Relaxed crystal structures

Ba3N2 (P-3m1), relaxed in r2SCAN:
{"group": "P-3m1", "cell": {"a": 3.99, "c": 11.161}, "sites": [["Ba", "1a", 0, 0, 0], ["Ba", "2d", "1/3", "2/3", 0.7234], ["N", "2d", "1/3", "2/3", 0.1661]]}
